Relaxed surfaces of W2Mo2CrO15 (P-1)

Miller indices refer to the conventional cell with roughly a = 5.3 Å, b = 5.3 Å, c = 19.1 Å, alpha = 85.3°, beta = 85.3°, gamma = 88.7°. A slab's termination, or an adsorbate's site, needn't be the most stable one. Unless it was free, the lattice is the bulk crystal's, which may come from another functional.

A (001) slab (2 Cr, 4 Mo, 30 O and 4 W atoms), relaxed in r2SCAN+rVV10 with the first 22 atoms held:
40
Lattice="5.3459 0 0 0.133 5.3862 0 0 0 34.0105" pbc="T T F"
Mo 0.319 2.61 11.604
O 1.401 1.297 11.934
O 3.331 0.094 13.32
O 0.215 3.279 13.353
O 1.991 1.842 14.83
W 3.046 0.085 15.169
O 4.68 1.45 15.197
W 0.503 2.772 15.177
O 1.673 4.545 15.158
O 4.333 4.158 15.51
O 2.901 0.671 16.989
O 0.774 2.909 17.022
O 4.821 4.809 18.501
W 3.172 0.808 18.833
O 4.341 2.13 18.813
W 0.629 3.495 18.842
O 2.134 4.421 18.853
O 1.684 1.738 19.18
O 3.46 0.301 20.657
O 0.343 3.487 20.69
O 2.274 2.283 22.076
Mo 3.356 0.97 22.407
O 1.721 1.615 7.393
Cr 2.12 1.997 8.85
O 3.268 3.063 8.833
O 2.622 0.568 9.746
O 0.755 2.587 9.73
O 4.691 4.472 11.098
Mo 3.19 5.291 11.448
O 4.124 1.814 11.523
O 2.062 3.988 11.559
O 4.896 1.767 22.488
O 1.746 4.978 22.452
Mo 0.618 3.675 22.563
O 4.463 4.495 22.912
O 2.92 0.993 24.28
O 1.053 3.012 24.265
O 0.407 0.517 25.178
Cr 1.555 1.583 25.161
O 1.954 1.965 26.617

A (001) slab (4 Cr, 8 Mo, 60 O and 8 W atoms), relaxed in r2SCAN+rVV10 with the first 42 atoms held:
80
Lattice="5.3459 0 0 0.133 5.3862 0 0 0 52.2545" pbc="T T F"
O 2.901 0.671 16.989
O 0.774 2.909 17.022
O 4.821 4.809 18.501
W 3.172 0.808 18.833
O 4.341 2.13 18.813
W 0.629 3.495 18.842
O 2.134 4.421 18.853
O 1.684 1.738 19.18
O 3.46 0.301 20.657
O 0.343 3.487 20.69
O 2.274 2.283 22.076
Mo 3.356 0.97 22.407
O 1.752 4.976 22.447
O 4.891 1.775 22.489
Mo 0.619 3.679 22.561
O 4.463 4.498 22.891
O 2.918 0.982 24.291
O 1.054 3.021 24.273
O 0.361 0.502 24.934
Cr 1.509 1.547 25.109
O 3.755 3.579 25.614
O 1.757 1.791 26.641
Cr 4.003 3.823 27.145
O 5.151 4.869 27.32
O 4.459 2.35 27.981
O 2.595 4.389 27.963
O 1.049 0.872 29.364
Mo 4.893 1.691 29.693
O 3.76 0.394 29.808
O 0.621 3.595 29.765
Mo 2.156 4.401 29.848
O 3.238 3.087 30.178
O 5.169 1.884 31.564
O 2.052 5.069 31.597
O 3.829 3.632 33.074
O 3.378 0.949 33.402
W 4.883 1.875 33.413
O 1.171 3.24 33.441
W 2.34 4.562 33.421
O 0.691 0.562 33.754
O 4.738 2.461 35.233
O 2.611 4.699 35.266
O 1.709 1.603 7.399
O 3.259 3.052 8.834
Cr 2.112 1.986 8.855
O 0.747 2.575 9.739
O 2.612 0.559 9.752
O 4.685 4.465 11.097
O 4.112 1.811 11.531
Mo 3.184 5.279 11.453
Mo 0.312 2.599 11.61
O 2.059 3.973 11.563
O 1.38 1.277 11.95
O 3.334 0.083 13.32
O 0.214 3.285 13.356
O 1.992 1.84 14.829
W 3.047 0.083 15.171
O 4.681 1.448 15.196
W 0.504 2.77 15.176
O 1.674 4.544 15.16
O 4.332 4.156 15.513
O 1.18 1.214 36.741
O 3.838 0.826 37.094
W 5.008 2.6 37.078
O 0.831 3.922 37.059
W 2.465 5.287 37.083
O 3.52 3.53 37.425
O 5.298 2.085 38.898
O 2.178 5.287 38.934
O 4.132 4.093 40.305
Mo 5.201 2.772 40.645
O 3.453 1.397 40.691
O 1.4 3.559 40.724
Mo 2.328 0.091 40.802
O 0.827 0.905 41.158
O 4.765 2.795 42.516
O 2.9 4.811 42.502
O 2.253 2.318 43.421
Cr 3.401 3.384 43.4
O 3.803 3.767 44.855
